Relaxed point defects in InGaO3 (R-3)

Each is one defect in a periodic cell, named by the atoms that it adds and removes. Nearby atoms may have rearranged, and its site needn't be the most stable one. Unless it was free, the lattice is the bulk crystal's, which may come from another functional.

O in place of one In atom (Ga16In15O49, charge -2, atomic moments summing to 0.9 μB), loosely relaxed in r2SCAN:
80
Lattice="-5.2262 -9.0521 0 -10.4524 0 0 -5.2262 -3.0174 -9.4089" pbc="T T T"
In -15.683 -9.049 -9.02
In -10.464 -9.032 -8.995
In -13.053 -4.537 -8.985
In -7.849 -4.542 -8.945
O -14.647 -10.679 -8.192
O -9.421 -10.651 -8.205
O -17.603 -9.144 -8.155
O -12.42 -9.138 -8.225
O -14.795 -7.351 -8.169
O -9.568 -7.307 -8.176
O -11.989 -6.165 -8.19
O -6.78 -6.19 -8.214
O -14.977 -4.628 -8.208
O -9.797 -4.63 -8.188
O -12.165 -2.787 -8.227
O -6.974 -2.816 -8.219
Ga -13.044 -7.535 -7.307
Ga -7.854 -7.526 -7.297
Ga -10.469 -3.033 -7.302
Ga -5.218 -3.016 -7.164
Ga -13.104 -10.56 -6.871
Ga -18.276 -10.533 -6.854
Ga -15.663 -6.07 -6.858
Ga -10.451 -6.022 -6.809
O -11.423 -10.768 -6.078
O -5.862 -4.503 -6.084
O -14.069 -2.824 -6.07
O -16.542 -10.763 -5.978
O -13.762 -8.946 -5.971
O -8.558 -8.933 -5.953
O -16.726 -7.463 -5.969
O -11.462 -7.493 -5.972
O -13.912 -6.244 -5.975
O -8.669 -6.159 -5.965
O -11.244 -4.424 -5.975
O -8.899 -2.942 -5.986
In -10.491 -9.228 -5.14
In -15.679 -9.07 -5.1
In -13.286 -4.408 -5.075
In -7.613 -4.387 -5.067
In -7.881 -7.498 -4.354
In -10.449 -3.102 -4.357
In -13.026 -7.515 -4.342
O -12.006 -9.174 -3.467
O -6.831 -9.14 -3.47
O -14.966 -7.674 -3.48
O -9.771 -7.73 -3.456
O -12.139 -5.846 -3.467
O -6.949 -5.842 -3.465
O -9.414 -4.695 -3.482
O -9.625 -1.335 -3.474
O -4.069 -4.761 -3.4
O -12.357 -3.108 -3.447
O -7.299 -3.143 -3.396
O -4.996 -2.626 -3.364
O -4.33 -1.359 -3.443
Ga -10.442 -6.056 -2.616
Ga -5.214 -6.027 -2.616
Ga -7.852 -1.531 -2.621
Ga -2.517 -1.526 -2.531
Ga -15.661 -9.042 -2.136
Ga -10.489 -9.01 -2.071
Ga -13.059 -4.566 -2.127
Ga -7.853 -4.514 -2.13
O -13.932 -9.275 -1.289
O -8.733 -9.282 -1.26
O -5.901 -7.441 -1.282
O -8.887 -5.955 -1.268
O -11.314 -4.736 -1.251
O -11.159 -7.419 -1.244
O -14.108 -5.931 -1.188
O -6.108 -4.755 -1.241
O -8.528 -2.923 -1.19
O -3.226 -2.912 -1.212
O -11.483 -1.368 -1.239
O -6.285 -1.363 -1.229
In -5.208 -3.013 -0.526
In -13.097 -7.562 -0.4
In -7.82 -7.57 -0.434
In -10.452 -3.006 -0.411

Ga in place of one O atom (Ga17In16O47, charge +3), loosely relaxed in r2SCAN:
80
Lattice="-5.2262 -9.0521 0 -10.4524 0 0 -5.2262 -3.0174 -9.4089" pbc="T T T"
In -15.673 -9.048 -9.055
In -10.457 -9.083 -9.026
In -13.056 -4.552 -9.048
In -7.884 -4.56 -8.876
O -17.652 -9.093 -8.289
O -12.149 -2.799 -8.253
O -9.42 -10.774 -8.179
O -12.37 -9.193 -8.155
O -14.811 -7.348 -8.166
O -12.025 -6.155 -8.17
O -7.045 -2.807 -8.16
O -14.68 -10.661 -8.131
O -9.583 -7.39 -8.139
O -6.754 -6.132 -8.149
O -9.806 -4.676 -8.145
O -14.955 -4.618 -8.127
Ga -5.351 -3.062 -7.396
Ga -13.066 -7.562 -7.318
Ga -7.828 -7.502 -7.343
Ga -10.446 -3.056 -7.309
Ga -18.244 -10.504 -7.21
Ga -13.085 -10.565 -6.811
Ga -15.67 -6.08 -6.82
Ga -10.485 -6.043 -6.808
O -11.258 -10.85 -5.962
O -16.769 -7.488 -5.967
O -11.523 -7.418 -5.955
O -8.714 -6.308 -5.969
O -5.875 -4.419 -5.972
O -8.912 -2.923 -5.955
O -16.681 -10.707 -5.921
O -8.54 -9.192 -5.898
O -13.704 -8.962 -5.938
O -13.963 -6.271 -5.943
O -11.157 -4.389 -5.948
In -13.203 -4.428 -5.285
In -15.616 -9.038 -5.126
In -10.536 -9.049 -5.144
In -7.838 -4.566 -5.15
Ga -13.099 -1.668 -4.752
In -13.062 -7.487 -4.298
In -7.844 -7.521 -4.293
In -10.392 -3.098 -4.273
In -5.323 -3.097 -4.251
O -6.962 -9.308 -3.576
O -4.217 -1.426 -3.55
O -12.009 -9.174 -3.48
O -15.017 -7.692 -3.462
O -9.775 -7.714 -3.49
O -12.197 -5.756 -3.5
O -6.941 -5.825 -3.496
O -9.373 -4.717 -3.493
O -7.228 -3.142 -3.487
O -9.624 -1.309 -3.469
O -4.167 -4.638 -3.445
O -12.335 -2.953 -3.431
Ga -10.465 -6.052 -2.635
Ga -5.242 -6.055 -2.602
Ga -7.852 -1.527 -2.622
Ga -2.601 -1.504 -2.245
Ga -15.646 -9.077 -2.106
Ga -10.48 -9.042 -2.12
Ga -13.075 -4.553 -2.143
Ga -7.855 -4.552 -2.112
O -13.923 -9.307 -1.273
O -5.941 -7.49 -1.281
O -11.134 -7.425 -1.297
O -8.9 -5.956 -1.27
O -14.153 -5.948 -1.277
O -6.117 -4.767 -1.259
O -11.33 -4.715 -1.293
O -8.54 -2.927 -1.269
O -6.249 -1.44 -1.309
O -8.783 -9.281 -1.188
O -3.274 -2.962 -1.168
O -11.487 -1.334 -1.144
In -13.065 -7.56 -0.599
In -7.858 -7.547 -0.399
In -5.245 -3.063 -0.4
In -10.45 -3.024 -0.404

Ga in place of one O atom (Ga17In16O47, charge +5), loosely relaxed in r2SCAN:
80
Lattice="-5.2262 -9.0521 0 -10.4524 0 0 -5.2262 -3.0174 -9.4089" pbc="T T T"
In -10.468 -9.086 -8.998
In -15.648 -9.013 -9.045
In -13.048 -4.545 -9.013
In -7.892 -4.536 -8.875
O -17.644 -8.993 -8.346
O -12.159 -2.773 -8.229
O -7.046 -2.794 -8.153
O -9.395 -10.762 -8.138
O -14.683 -10.643 -8.129
O -12.375 -9.184 -8.137
O -9.582 -7.382 -8.12
O -14.806 -7.322 -8.131
O -12.022 -6.152 -8.14
O -6.737 -6.067 -8.122
O -9.808 -4.674 -8.132
O -14.936 -4.587 -8.092
Ga -7.814 -7.431 -7.354
Ga -5.359 -3.042 -7.399
Ga -18.19 -10.381 -7.278
Ga -13.058 -7.556 -7.298
Ga -10.442 -3.048 -7.343
Ga -13.079 -10.559 -6.813
Ga -15.647 -6.036 -6.79
Ga -10.483 -6.047 -6.809
O -16.79 -7.453 -5.95
O -8.715 -6.277 -5.964
O -11.189 -4.363 -5.952
O -8.935 -2.91 -5.97
O -11.233 -10.853 -5.94
O -16.756 -10.646 -5.944
O -8.541 -9.227 -5.911
O -13.686 -8.969 -5.921
O -11.523 -7.394 -5.903
O -13.964 -6.29 -5.893
O -5.811 -4.372 -5.925
In -7.82 -4.527 -5.174
In -15.599 -8.974 -5.144
In -10.527 -9.048 -5.142
In -12.99 -4.711 -4.995
Ga -18.171 -10.414 -4.676
In -7.861 -7.415 -4.264
In -10.352 -3.072 -4.277
In -13.055 -7.616 -4.247
In -5.356 -3.091 -4.172
O -12.404 -2.936 -3.694
O -4.137 -1.466 -3.641
O -6.938 -9.185 -3.485
O -9.769 -7.735 -3.467
O -6.911 -5.758 -3.499
O -9.384 -4.729 -3.513
O -4.106 -4.611 -3.452
O -7.273 -3.124 -3.486
O -9.645 -1.275 -3.488
O -11.972 -9.227 -3.444
O -15.012 -7.675 -3.441
O -12.212 -5.866 -3.377
Ga -10.43 -6.057 -2.603
Ga -5.243 -6.052 -2.586
Ga -7.879 -1.533 -2.586
Ga -2.653 -1.548 -2.229
Ga -15.682 -9.065 -2.1
Ga -10.503 -9.02 -2.062
Ga -7.852 -4.536 -2.105
Ga -13.089 -4.617 -1.995
O -13.951 -9.32 -1.266
O -5.946 -7.479 -1.255
O -11.13 -7.408 -1.258
O -8.892 -5.949 -1.273
O -6.102 -4.753 -1.268
O -11.31 -4.671 -1.308
O -8.539 -2.921 -1.25
O -6.246 -1.442 -1.283
O -8.803 -9.303 -1.182
O -14.182 -5.971 -1.242
O -3.279 -2.994 -1.173
O -11.517 -1.368 -1.183
In -13.073 -7.589 -0.617
In -7.863 -7.548 -0.398
In -5.261 -3.065 -0.37
In -10.437 -2.997 -0.37

Ga in place of one O atom (Ga17In16O47, charge +4, atomic moments summing to 0.6 μB), loosely relaxed in r2SCAN:
80
Lattice="-5.2262 -9.0521 0 -10.4524 0 0 -5.2262 -3.0174 -9.4089" pbc="T T T"
In -15.663 -9.038 -9.063
In -10.467 -9.089 -9.021
In -13.053 -4.556 -9.039
In -7.887 -4.556 -8.874
O -17.65 -9.058 -8.323
O -12.154 -2.794 -8.251
O -9.41 -10.774 -8.173
O -12.376 -9.195 -8.152
O -14.812 -7.345 -8.158
O -12.026 -6.16 -8.161
O -7.046 -2.806 -8.162
O -14.687 -10.658 -8.135
O -9.583 -7.395 -8.136
O -6.746 -6.113 -8.143
O -9.809 -4.685 -8.146
O -14.946 -4.614 -8.117
Ga -7.821 -7.48 -7.356
Ga -5.351 -3.061 -7.404
Ga -18.223 -10.458 -7.252
Ga -13.067 -7.566 -7.315
Ga -10.445 -3.063 -7.336
Ga -13.085 -10.568 -6.818
Ga -15.661 -6.069 -6.811
Ga -10.486 -6.053 -6.815
O -11.247 -10.856 -5.962
O -16.781 -7.483 -5.965
O -8.716 -6.304 -5.974
O -11.171 -4.38 -5.956
O -5.852 -4.406 -5.961
O -8.929 -2.921 -5.97
O -16.732 -10.688 -5.927
O -8.543 -9.216 -5.911
O -13.698 -8.974 -5.933
O -11.528 -7.413 -5.938
O -13.97 -6.297 -5.924
In -10.538 -9.053 -5.151
In -7.833 -4.554 -5.171
In -15.609 -9.017 -5.137
In -13.105 -4.572 -5.135
Ga -18.246 -10.55 -4.708
In -13.063 -7.553 -4.277
In -7.852 -7.473 -4.284
In -10.375 -3.089 -4.28
In -5.341 -3.096 -4.235
O -12.375 -2.949 -3.555
O -4.18 -1.448 -3.6
O -6.955 -9.252 -3.534
O -11.994 -9.203 -3.47
O -15.019 -7.69 -3.456
O -9.776 -7.728 -3.489
O -12.211 -5.795 -3.473
O -6.928 -5.798 -3.505
O -9.378 -4.727 -3.513
O -4.146 -4.625 -3.454
O -7.249 -3.139 -3.496
O -9.637 -1.299 -3.481
Ga -10.455 -6.055 -2.635
Ga -5.245 -6.058 -2.601
Ga -7.865 -1.537 -2.613
Ga -2.627 -1.527 -2.234
Ga -15.663 -9.077 -2.104
Ga -10.495 -9.034 -2.1
Ga -13.086 -4.583 -2.085
Ga -7.855 -4.55 -2.119
O -13.935 -9.319 -1.276
O -5.945 -7.49 -1.273
O -11.139 -7.416 -1.296
O -14.168 -5.958 -1.272
O -8.901 -5.96 -1.283
O -6.113 -4.767 -1.269
O -11.324 -4.698 -1.313
O -8.54 -2.93 -1.27
O -6.247 -1.446 -1.306
O -8.799 -9.295 -1.189
O -3.276 -2.981 -1.174
O -11.502 -1.356 -1.166
In -13.074 -7.575 -0.618
In -7.864 -7.551 -0.405
In -5.255 -3.071 -0.394
In -10.442 -3.019 -0.394

In in place of one O atom (Ga16In17O47, charge +3), loosely relaxed in r2SCAN:
80
Lattice="-5.2262 -9.0521 0 -10.4524 0 0 -5.2262 -3.0174 -9.4089" pbc="T T T"
In -15.645 -9.048 -9.073
In -10.447 -9.074 -9.029
In -13.063 -4.535 -9.04
In -7.895 -4.534 -8.868
O -17.641 -9.017 -8.37
O -12.143 -2.768 -8.296
O -9.403 -10.755 -8.184
O -14.647 -10.657 -8.156
O -9.599 -7.361 -8.153
O -14.813 -7.342 -8.173
O -12.039 -6.138 -8.154
O -12.353 -9.183 -8.147
O -6.761 -6.107 -8.139
O -9.82 -4.651 -8.139
O -14.943 -4.608 -8.097
O -7.022 -2.796 -8.141
Ga -5.328 -3.047 -7.379
Ga -18.187 -10.406 -7.31
Ga -13.072 -7.565 -7.322
Ga -7.848 -7.478 -7.337
Ga -10.448 -3.022 -7.316
Ga -13.074 -10.569 -6.81
Ga -15.683 -6.07 -6.824
Ga -10.488 -6.029 -6.816
O -16.602 -10.679 -6.05
O -8.546 -9.087 -5.987
O -16.771 -7.476 -5.971
O -8.728 -6.294 -5.973
O -5.865 -4.409 -5.953
O -8.9 -2.928 -5.959
O -11.229 -10.843 -5.94
O -13.705 -8.98 -5.94
O -11.54 -7.394 -5.947
O -13.996 -6.335 -5.934
O -11.159 -4.38 -5.933
In -10.533 -9.02 -5.157
In -13.143 -4.618 -5.195
In -7.84 -4.579 -5.16
In -15.628 -9.034 -5.135
In -13.227 -1.906 -4.881
In -13.075 -7.571 -4.284
In -7.834 -7.533 -4.295
In -10.358 -3.1 -4.265
In -5.378 -3.111 -4.205
O -6.927 -9.296 -3.544
O -12.011 -9.203 -3.477
O -15.026 -7.687 -3.461
O -9.769 -7.725 -3.508
O -12.22 -5.814 -3.489
O -6.937 -5.823 -3.505
O -9.378 -4.742 -3.499
O -7.277 -3.148 -3.481
O -9.625 -1.304 -3.48
O -4.159 -4.628 -3.444
O -4.307 -1.411 -3.438
O -12.255 -3.017 -3.299
Ga -10.46 -6.074 -2.645
Ga -5.242 -6.049 -2.601
Ga -7.873 -1.531 -2.604
Ga -2.577 -1.493 -2.247
Ga -15.679 -9.071 -2.123
Ga -10.463 -9.078 -2.126
Ga -7.864 -4.554 -2.111
Ga -13.056 -4.533 -2.105
O -13.948 -9.308 -1.284
O -5.929 -7.471 -1.272
O -11.116 -7.444 -1.317
O -8.887 -5.968 -1.281
O -14.15 -5.935 -1.281
O -6.116 -4.751 -1.27
O -11.308 -4.738 -1.291
O -8.556 -2.928 -1.262
O -6.276 -1.44 -1.289
O -8.765 -9.276 -1.174
O -3.273 -2.947 -1.144
O -11.483 -1.318 -1.113
In -13.058 -7.566 -0.665
In -7.838 -7.543 -0.396
In -10.463 -3.023 -0.402
In -5.252 -3.049 -0.395

In in place of one O atom (Ga16In17O47, charge +5), loosely relaxed in r2SCAN:
80
Lattice="-5.2262 -9.0521 0 -10.4524 0 0 -5.2262 -3.0174 -9.4089" pbc="T T T"
In -15.64 -9.028 -9.076
In -10.459 -9.084 -9.027
In -13.056 -4.545 -9.041
In -7.906 -4.541 -8.841
O -17.65 -8.97 -8.424
O -12.154 -2.771 -8.302
O -9.402 -10.776 -8.19
O -14.662 -10.642 -8.151
O -12.039 -6.147 -8.154
O -12.356 -9.185 -8.135
O -9.603 -7.369 -8.149
O -14.816 -7.339 -8.144
O -6.748 -6.082 -8.115
O -9.831 -4.662 -8.129
O -14.927 -4.603 -8.086
O -7.04 -2.797 -8.144
Ga -18.185 -10.368 -7.389
Ga -7.843 -7.453 -7.357
Ga -5.347 -3.053 -7.413
Ga -10.457 -3.019 -7.355
Ga -13.069 -7.559 -7.318
Ga -13.079 -10.57 -6.826
Ga -15.666 -6.056 -6.796
Ga -10.496 -6.037 -6.831
O -16.676 -10.647 -6.093
O -8.591 -9.137 -6.049
O -16.801 -7.478 -5.956
O -8.736 -6.289 -5.978
O -8.931 -2.924 -5.982
O -11.185 -10.866 -5.935
O -13.681 -8.991 -5.931
O -11.552 -7.364 -5.914
O -13.995 -6.336 -5.901
O -5.826 -4.387 -5.941
O -11.213 -4.347 -5.948
In -15.601 -8.995 -5.161
In -10.561 -9.017 -5.181
In -7.827 -4.558 -5.206
In -12.985 -4.79 -5.007
In -13.042 -1.527 -4.76
In -13.081 -7.653 -4.254
In -7.846 -7.429 -4.269
In -10.316 -3.114 -4.26
In -5.411 -3.118 -4.166
O -11.988 -9.249 -3.47
O -9.762 -7.772 -3.506
O -15.029 -7.685 -3.455
O -6.901 -5.764 -3.524
O -9.378 -4.787 -3.537
O -4.106 -4.607 -3.495
O -12.34 -3.072 -3.539
O -7.328 -3.138 -3.511
O -4.254 -1.484 -3.493
O -9.663 -1.289 -3.509
O -6.934 -9.194 -3.45
O -12.219 -5.922 -3.378
Ga -10.428 -6.1 -2.623
Ga -5.238 -6.049 -2.604
Ga -7.897 -1.544 -2.6
Ga -2.626 -1.528 -2.184
Ga -15.699 -9.065 -2.113
Ga -10.483 -9.077 -2.103
Ga -7.861 -4.549 -2.121
Ga -13.061 -4.578 -2.031
O -13.961 -9.323 -1.298
O -5.94 -7.469 -1.263
O -11.101 -7.446 -1.292
O -8.88 -5.97 -1.294
O -14.175 -5.948 -1.282
O -11.289 -4.695 -1.325
O -6.103 -4.744 -1.3
O -8.559 -2.933 -1.27
O -6.268 -1.46 -1.301
O -8.802 -9.303 -1.151
O -3.266 -2.988 -1.145
O -11.5 -1.354 -1.143
In -13.06 -7.583 -0.716
In -7.851 -7.553 -0.399
In -5.263 -3.063 -0.385
In -10.448 -3.014 -0.37

In in place of one O atom (Ga16In17O47, charge -1), loosely relaxed in r2SCAN:
80
Lattice="-5.2262 -9.0521 0 -10.4524 0 0 -5.2262 -3.0174 -9.4089" pbc="T T T"
In -15.727 -9.074 -9.006
In -10.457 -9.053 -9.009
In -13.05 -4.549 -9.027
In -7.909 -4.595 -8.862
O -9.534 -10.853 -8.383
O -17.722 -9.11 -8.277
O -12.104 -2.785 -8.335
O -14.642 -10.659 -8.151
O -14.812 -7.375 -8.186
O -9.611 -7.319 -8.17
O -12.051 -6.165 -8.156
O -6.777 -6.192 -8.162
O -9.857 -4.63 -8.189
O -7.047 -2.825 -8.194
O -12.362 -9.195 -8.147
O -14.966 -4.664 -8.14
Ga -5.372 -3.106 -7.422
Ga -18.424 -10.6 -7.338
Ga -13.071 -7.583 -7.297
Ga -7.893 -7.525 -7.27
Ga -10.438 -3.011 -7.271
Ga -13.054 -10.59 -6.819
Ga -15.702 -6.119 -6.844
Ga -10.475 -6.005 -6.814
O -11.208 -10.861 -6.006
O -8.707 -6.143 -6.014
O -5.894 -4.459 -6.021
O -8.795 -2.958 -5.984
O -13.637 -9.005 -5.918
O -8.68 -8.682 -5.88
O -16.749 -7.484 -5.949
O -11.537 -7.374 -5.946
O -14.026 -6.418 -5.938
O -11.123 -4.401 -5.947
O -16.264 -10.792 -5.846
In -13.242 -4.534 -5.37
In -15.563 -8.999 -5.107
In -10.576 -9.033 -5.139
In -7.794 -4.534 -5.112
In -13.114 -1.721 -4.995
In -13.045 -7.485 -4.269
In -7.879 -7.497 -4.284
In -10.375 -3.089 -4.281
In -5.216 -3.147 -4.276
O -12.018 -9.169 -3.469
O -6.889 -9.248 -3.534
O -12.187 -5.764 -3.476
O -6.949 -5.825 -3.476
O -9.365 -4.69 -3.456
O -7.148 -3.147 -3.472
O -4.278 -1.355 -3.485
O -14.986 -7.691 -3.425
O -9.799 -7.661 -3.448
O -9.577 -1.32 -3.437
O -4.222 -4.701 -3.322
O -12.286 -2.972 -3.328
Ga -5.263 -6.079 -2.553
Ga -10.463 -6.036 -2.604
Ga -7.837 -1.546 -2.616
Ga -2.582 -1.489 -2.297
Ga -13.086 -4.534 -2.163
Ga -15.666 -9.093 -2.117
Ga -10.448 -9.06 -2.136
Ga -7.857 -4.552 -2.1
O -13.941 -9.336 -1.271
O -5.96 -7.484 -1.302
O -11.102 -7.441 -1.278
O -11.353 -4.75 -1.263
O -8.53 -2.938 -1.264
O -6.27 -1.426 -1.311
O -8.763 -9.282 -1.184
O -14.15 -5.933 -1.219
O -8.911 -5.934 -1.245
O -6.155 -4.781 -1.211
O -3.284 -2.945 -1.173
O -11.487 -1.334 -1.125
In -13.061 -7.575 -0.69
In -7.869 -7.54 -0.406
In -10.457 -3.047 -0.429
In -5.261 -3.047 -0.427

In in place of one O atom (Ga16In17O47, charge +4, atomic moments summing to 0.7 μB), loosely relaxed in r2SCAN:
80
Lattice="-5.2262 -9.0521 0 -10.4524 0 0 -5.2262 -3.0174 -9.4089" pbc="T T T"
In -15.641 -9.037 -9.075
In -10.455 -9.076 -9.032
In -13.059 -4.539 -9.038
In -7.901 -4.535 -8.855
O -17.647 -8.993 -8.4
O -12.149 -2.766 -8.299
O -9.405 -10.761 -8.189
O -14.654 -10.649 -8.153
O -9.601 -7.364 -8.155
O -14.814 -7.338 -8.157
O -12.038 -6.143 -8.154
O -12.356 -9.183 -8.143
O -6.755 -6.091 -8.127
O -9.828 -4.655 -8.131
O -14.934 -4.605 -8.09
O -7.03 -2.794 -8.144
Ga -18.189 -10.385 -7.351
Ga -7.845 -7.464 -7.351
Ga -5.335 -3.048 -7.397
Ga -13.071 -7.561 -7.319
Ga -10.453 -3.017 -7.334
Ga -13.076 -10.569 -6.816
Ga -15.673 -6.061 -6.808
Ga -10.496 -6.033 -6.823
O -16.636 -10.666 -6.072
O -8.564 -9.108 -6.012
O -16.785 -7.476 -5.968
O -8.736 -6.296 -5.976
O -8.914 -2.929 -5.969
O -11.211 -10.849 -5.941
O -13.7 -8.984 -5.936
O -11.547 -7.382 -5.932
O -13.994 -6.33 -5.915
O -11.189 -4.358 -5.933
O -5.847 -4.395 -5.947
In -10.545 -9.016 -5.166
In -7.832 -4.576 -5.182
In -15.623 -9.021 -5.144
In -13.067 -4.693 -5.084
In -13.143 -1.737 -4.824
In -13.083 -7.61 -4.271
In -7.838 -7.501 -4.289
In -10.329 -3.103 -4.258
In -5.397 -3.107 -4.195
O -6.942 -9.28 -3.527
O -12.002 -9.223 -3.473
O -15.035 -7.687 -3.46
O -9.765 -7.748 -3.505
O -6.924 -5.805 -3.517
O -9.377 -4.765 -3.517
O -4.133 -4.608 -3.473
O -7.302 -3.146 -3.496
O -4.292 -1.447 -3.458
O -9.639 -1.296 -3.489
O -12.219 -5.865 -3.439
O -12.288 -3.054 -3.389
Ga -10.442 -6.088 -2.635
Ga -5.242 -6.048 -2.607
Ga -7.881 -1.537 -2.6
Ga -2.592 -1.51 -2.217
Ga -15.682 -9.069 -2.115
Ga -10.472 -9.078 -2.115
Ga -13.053 -4.553 -2.066
Ga -7.864 -4.553 -2.117
O -13.951 -9.313 -1.288
O -5.936 -7.472 -1.274
O -11.108 -7.445 -1.306
O -8.883 -5.969 -1.287
O -14.163 -5.939 -1.288
O -11.295 -4.719 -1.304
O -6.109 -4.747 -1.29
O -8.556 -2.931 -1.265
O -6.271 -1.448 -1.293
O -8.78 -9.29 -1.165
O -3.266 -2.964 -1.142
O -11.486 -1.333 -1.127
In -13.059 -7.57 -0.691
In -7.845 -7.548 -0.399
In -5.255 -3.056 -0.394
In -10.453 -3.017 -0.383
